Relaxed surfaces of Hf5Cd3O13 (R-3)

Miller indices refer to the conventional cell with roughly a = 14.8 Å, c = 8.5 Å. A slab's termination, or an adsorbate's site, needn't be the most stable one. Unless it was free, the lattice is the bulk crystal's, which may come from another functional.

A (40-41) slab (24 Cd, 40 Hf and 104 O atoms), relaxed in r2SCAN with the first 72 atoms held:
168
Lattice="14.2541 0 0 6.7295 12.5655 0 0 0 26.1778" pbc="T T F"
O 5.659 1.098 10.749
O 1.947 0.735 10.769
O 7.094 10.705 10.891
O 10.284 4.32 11.012
O 8.664 7.12 11.143
O 5.222 7.496 11.228
O 16.114 7.638 11.286
Hf 12.228 9.593 11.288
Cd 10.637 0.032 11.435
Hf 6.953 6.075 11.414
Cd 8.806 9.365 11.433
Cd 19.342 9.688 11.522
Hf 0.099 0.06 11.601
Hf 7.226 0.06 11.601
Hf 5.616 3.005 11.598
Hf 3.464 6.342 11.601
Hf 10.591 6.342 11.601
Hf 15.566 9.68 11.604
Cd 1.841 2.996 11.681
Cd 3.816 0.087 11.767
Cd 12.376 3.319 11.77
Hf 14.23 6.609 11.788
Hf 8.954 3.092 11.914
O 5.068 5.047 11.917
O 15.96 5.188 11.974
O 12.519 5.565 12.06
O 10.898 8.364 12.191
O 14.088 1.979 12.312
O 19.236 11.95 12.433
O 10.614 1.987 12.531
O 3.887 2.422 12.472
O 15.523 11.587 12.453
O 8.237 4.933 12.612
O 13.77 8.827 12.557
O 12.488 11.417 12.575
O 7.354 1.811 12.727
O 6.9 6.725 13.451
O 6.017 3.603 13.566
O 3.64 6.549 13.647
O 8.495 9.684 13.603
O 7.214 12.274 13.621
O 10.367 6.114 13.705
O 16.002 9.152 13.744
O 5.461 9.515 13.724
O 14.42 6.557 13.866
O 3.356 0.172 13.987
O 1.736 2.971 14.118
O 12.548 3.347 14.204
O 9.186 3.489 14.261
Hf 5.3 5.444 14.264
Hf 14.279 1.926 14.39
Cd 16.132 5.216 14.408
Cd 10.438 8.449 14.41
Cd 12.413 5.54 14.497
Hf 3.663 2.193 14.577
Hf 10.79 2.193 14.577
Hf 8.638 5.531 14.58
Hf 7.028 8.476 14.577
Hf 14.155 8.476 14.577
Hf 19.671 11.421 14.574
Cd 17.871 8.504 14.743
Cd 15.896 11.413 14.656
Cd 12.177 11.736 14.745
Hf 7.301 2.461 14.763
O 12.394 0.898 14.892
O 9.032 1.04 14.949
Hf 8.755 11.508 14.889
O 5.59 1.416 15.035
O 3.97 4.215 15.166
O 13.889 10.396 15.287
O 8.595 7.438 15.429
O 12.308 7.801 15.409
O 20.12 12.046 7.36
O 10.881 2.056 7.622
O 14.346 2.215 7.615
O 15.727 5.403 7.661
O 12.618 5.294 7.785
O 14.096 8.188 7.782
O 15.499 11.252 7.909
O 3.34 1.89 8.018
O 7.243 2.235 7.979
O 17.347 8.412 7.961
O 12.161 11.494 8.077
Hf 12.524 1.143 8.243
O 8.787 4.912 8.183
Cd 9.095 0.987 8.328
O 8.755 11.874 8.341
Cd 5.366 1.168 8.418
Hf 14.183 4.143 8.449
Hf 13.896 10.167 8.447
Cd 3.28 4.118 8.568
Cd 10.789 4.091 8.59
O 8.754 9.255 8.597
Hf 1.629 1.339 8.749
Hf 7.073 4.049 8.735
Cd 8.799 7.057 8.725
Hf 15.937 7.145 8.688
Hf 10.352 10.562 8.672
Hf 6.808 11.004 8.713
Hf 12.668 7.068 8.782
Hf 17.25 10.329 8.82
Cd 5.042 7.589 8.899
O 11.869 9.146 8.95
O 19.421 9.812 8.956
O 17.868 12.314 9.115
O 6.635 6.133 9.28
O 12.722 3.006 9.524
O 5.17 3.587 9.547
O 3.298 6.151 9.546
O 15.517 9.281 9.513
O 13.904 0.313 9.635
O 15.69 3.256 9.583
O 10.88 6.637 9.605
O 14.286 5.963 9.714
O 13.834 10.8 10.446
O 8.69 1.219 10.61
O 13.162 7.898 10.57
O 10.515 10.724 10.628
O 7.417 3.853 10.674
O 17.353 10.275 10.867
O 17.884 10.827 15.311
O 6.837 4.683 15.503
O 10.468 10.377 15.549
O 1.092 0.637 15.608
O 5.564 7.317 15.568
O 7.15 10.302 15.732
O 14.222 2.573 16.464
O 14.604 8.223 16.543
O 3.374 1.898 16.572
O 10.956 2.385 16.632
O 9.084 4.949 16.63
O 12.818 5.28 16.595
O 15.786 5.529 16.653
O 19.721 11.82 16.664
O 7.619 2.402 16.897
O 17.369 8.788 17.063
O 15.817 11.289 17.221
O 9.115 11.955 17.228
Cd 9.212 0.946 17.279
Hf 1.586 1.468 17.396
Hf 7.181 4.487 17.442
Hf 12.625 7.197 17.429
Hf 17.988 10.772 17.358
Hf 12.572 1.391 17.49
Cd 5.455 1.479 17.452
Hf 14.176 10.097 17.465
Hf 10.631 10.539 17.506
Cd 3.465 4.444 17.588
Cd 10.974 4.418 17.61
O 12.23 11.846 17.581
Hf 14.325 4.393 17.729
Hf 7.087 10.934 17.731
Cd 8.888 7.368 17.76
Cd 5.159 7.548 17.849
O 12.228 9.227 17.836
Hf 15.984 7.392 17.935
O 5.467 3.624 17.994
O 8.823 9.608 18.101
O 11.161 0.124 18.216
O 7.011 6.3 18.199
O 10.914 6.646 18.159
O 5.485 9.849 18.269
O 14.412 0.348 18.396
O 15.89 3.242 18.393
O 12.781 3.132 18.516
O 14.162 6.321 18.563
O 17.627 6.48 18.556
O 15.117 9.056 18.818

A (11-20) slab (12 Cd, 20 Hf and 52 O atoms), relaxed in r2SCAN with the first 34 atoms held:
84
Lattice="8.6062 0 0 2.8687 8.456 0 0 0 28.4921" pbc="T T F"
O 1.379 0 11.444
Hf 4.303 0 11.444
O 7.227 0 11.444
Hf 1.434 4.228 11.444
O 6.154 6.589 11.525
Hf 7.296 2.071 11.752
O 3.535 4.341 11.814
O 0.877 2.281 11.943
O 3.285 1.003 13.021
Cd 7.251 5.341 13.069
Hf 10.165 7.154 13.084
O 8.19 7.592 13.102
O 9.574 5.157 13.228
O 3.745 6.884 13.17
Cd 4.382 2.965 13.33
Hf 1.31 0.769 13.392
O 6.706 3.194 13.41
O 7.73 0.709 13.669
O 9.272 2.378 14.823
O 3.837 4.333 15.019
O 6.403 5.965 15.019
Cd 7.093 8.305 14.955
Hf 7.172 2.114 15.106
Hf 4.303 6.342 15.106
O 10.809 6.719 15.193
O 4.769 8.351 15.193
Cd 1.513 4.379 15.257
O 5.072 1.85 15.389
O 6.614 3.519 16.543
O 7.638 1.034 16.802
Hf 4.428 3.459 16.82
Cd 1.356 1.263 16.882
O 4.861 5.8 17.041
O 7.638 7.527 16.984
O 3.091 5.151 7.061
O 6.178 6.947 7.388
Cd 1.507 3.881 7.515
O 9.852 8.409 7.693
Cd 4.571 0.142 7.846
O 0.927 1.591 7.794
Hf 7.438 2.001 7.824
O 7.944 3.946 7.769
Hf 4.428 6.264 7.884
O 5.442 2.182 8.014
O 3.617 7.502 9.241
Cd 7.257 5.382 9.3
O 4.939 5.196 9.476
Hf 10.131 7.788 9.582
O 7.804 1.521 9.729
Cd 4.318 3.05 9.693
O 2 3.284 9.694
O 3.346 0.806 9.777
Hf 1.424 1.305 9.761
O 8.178 7.38 9.842
O 10.572 6.144 10.866
O 7.937 4.092 11.037
Hf 4.21 6.349 11.15
O 5.337 1.854 11.359
O 9.045 5.181 16.996
Hf 7.035 5.539 17.054
Cd 9.994 7.277 17.154
O 2.45 3.245 17.287
O 4.842 1.875 18.24
O 5.153 8.26 18.425
Hf 7.067 1.977 18.546
O 7.65 4.078 18.664
O 4.805 4.217 18.71
O 2.481 5.851 18.729
Hf 9.831 4.137 18.791
Hf 7.186 8.418 18.83
O 9.04 2.078 18.917
O 6.449 0.027 19.18
Hf 4.445 6.309 19.211
O 6.663 6.345 19.186
Hf 4.394 2.997 20.231
O 2.437 3.327 20.228
Cd 1.678 1.024 20.383
Hf 7.014 4.716 20.423
O 6.491 2.715 20.489
O 3.939 0.976 20.569
Cd 10.199 6.987 20.574
O 3.654 7.528 20.641
O 8.916 5.237 20.671
O 5.05 4.976 20.976

A (0001) slab (24 Cd, 40 Hf and 104 O atoms), relaxed in r2SCAN with the first 78 atoms held:
168
Lattice="14.6462 0 0 7.3231 12.684 0 0 0 25.6425" pbc="T T F"
O 18.025 6.078 10.618
O 10.898 6.719 10.618
O 15.016 12.571 10.618
O 15.145 6.175 10.829
O 12.422 9.165 10.829
O 16.372 10.028 10.829
O 16.43 3.299 10.921
O 9.289 9.49 10.921
O 18.221 12.579 10.921
Cd 5.698 1.113 11.308
Cd 10.833 4.379 11.308
Cd 5.438 7.193 11.308
Hf 13.006 7.154 11.262
Hf 16.594 7.687 11.262
O 14.646 8.456 11.331
Hf 14.339 10.527 11.262
O 0 0 11.443
Hf 7.323 4.228 11.387
Hf 14.646 4.228 11.387
Hf 10.985 10.57 11.387
Hf 18.308 10.57 11.387
Hf 12.699 0.769 11.511
Hf 1.64 1.302 11.511
Cd 9.209 1.263 11.466
Cd 3.813 4.077 11.466
Cd 8.948 7.343 11.466
Hf 7.631 10.613 11.511
O 14.148 2.281 11.945
O 12.863 5.157 11.853
O 18.395 8.561 11.853
O 20.243 11.112 11.945
O 12.681 11.65 11.853
O 9.548 11.975 11.945
O 3.748 1.737 12.155
O 11.267 2.378 12.155
O 6.954 8.569 12.155
O 7.243 2.361 12.405
O 8.98 5.092 12.405
O 5.746 5.231 12.405
O 16.223 7.453 13.237
O 12.989 7.592 13.237
O 14.727 10.323 13.237
O 15.016 4.115 13.487
O 10.702 10.306 13.487
O 18.221 10.947 13.487
O 12.422 0.709 13.698
O 1.726 1.572 13.698
O 7.822 10.403 13.698
O 9.289 1.034 13.789
O 3.574 4.123 13.789
O 9.106 7.527 13.789
Hf 14.339 2.071 14.131
Hf 20.329 11.382 14.131
Hf 9.271 11.915 14.131
O 0 0 14.2
Cd 13.021 5.341 14.177
Cd 18.157 8.607 14.177
Cd 12.761 11.421 14.177
Hf 3.662 2.114 14.256
Hf 10.985 2.114 14.256
O 7.323 4.228 14.311
Cd 16.532 5.491 14.334
Cd 11.136 8.305 14.334
Hf 7.323 8.456 14.256
Hf 14.646 8.456 14.256
Cd 16.271 11.571 14.334
Hf 7.631 2.157 14.38
Hf 5.376 4.997 14.38
Hf 8.963 5.53 14.38
O 3.749 0.105 14.722
O 12.681 3.194 14.722
O 5.54 9.385 14.722
O 5.597 2.656 14.813
O 9.548 3.519 14.813
O 6.825 6.509 14.813
O 6.954 0.113 15.024
O 11.072 5.965 15.024
O 3.944 6.606 15.024
O 14.631 1.848 7.535
O 7.323 4.228 7.537
O 20.377 11.747 7.535
O 8.931 11.773 7.535
O 16.565 5.492 7.84
O 11.12 8.277 7.84
O 16.254 11.6 7.84
O 10.513 2.037 7.93
O 3.831 2.56 7.93
O 7.625 8.086 7.93
O 14.646 8.456 7.952
Cd 3.401 0.156 8.281
O 7.773 1.936 8.333
Cd 12.811 2.867 8.281
Hf 5.732 2.956 8.31
Cd 16.333 2.995 8.308
Hf 9.22 3.486 8.31
O 5.113 4.984 8.333
O 9.083 5.764 8.333
Hf 7.017 6.242 8.31
Cd 5.758 9.661 8.281
Cd 9.074 9.726 8.308
Cd 18.532 12.647 8.308
Hf 0 0 8.355
O 5.554 0.657 8.567
O 11.3 4.481 8.567
O 5.116 7.545 8.567
Hf 7.429 0.038 8.663
Hf 3.642 6.231 8.663
Hf 10.899 6.414 8.663
Hf 15.015 6.392 8.735
Hf 12.674 9.169 8.735
Hf 16.249 9.808 8.735
O 14.329 4.464 9.241
O 13.002 7.023 9.174
O 16.709 7.748 9.174
O 18.262 10.178 9.241
O 14.227 10.597 9.174
O 11.347 10.727 9.241
O 1.727 0.926 9.574
O 12.981 1.033 9.574
O 7.261 10.725 9.574
O 5.842 3.233 10.29
O 8.925 3.442 10.29
O 7.202 6.008 10.29
O 14.767 6.676 15.352
O 13.044 9.242 15.352
O 16.128 9.451 15.352
O 14.708 1.959 16.069
O 8.988 11.651 16.069
O 20.242 11.758 16.069
O 10.622 1.957 16.401
O 3.707 2.506 16.401
O 7.64 8.22 16.401
O 7.742 2.087 16.469
O 5.26 4.936 16.469
O 8.968 5.661 16.469
Hf 5.72 2.876 16.907
Hf 9.295 3.515 16.907
Hf 6.954 6.292 16.907
Hf 11.071 6.27 16.979
Hf 18.327 6.453 16.979
Hf 14.541 12.646 16.979
O 16.854 5.139 17.076
O 10.669 8.203 17.076
O 16.415 12.027 17.076
Hf 0 0 17.287
Cd 3.437 0.037 17.335
Cd 12.896 2.958 17.335
Hf 14.952 6.442 17.332
O 12.886 6.92 17.31
O 16.856 7.7 17.31
Hf 12.749 9.198 17.332
Cd 5.636 9.689 17.335
Hf 16.238 9.728 17.332
O 14.196 10.748 17.31
Cd 16.212 3.023 17.362
Cd 9.159 9.817 17.362
Cd 18.568 12.528 17.362
O 7.323 4.228 17.69
O 14.344 4.598 17.712
O 18.139 10.124 17.712
O 11.456 10.647 17.712
O 5.715 1.084 17.802
O 10.85 4.407 17.802
O 5.405 7.192 17.802
O 1.593 0.937 18.108
O 13.039 0.911 18.108
O 14.646 8.456 18.105
O 7.338 10.836 18.108
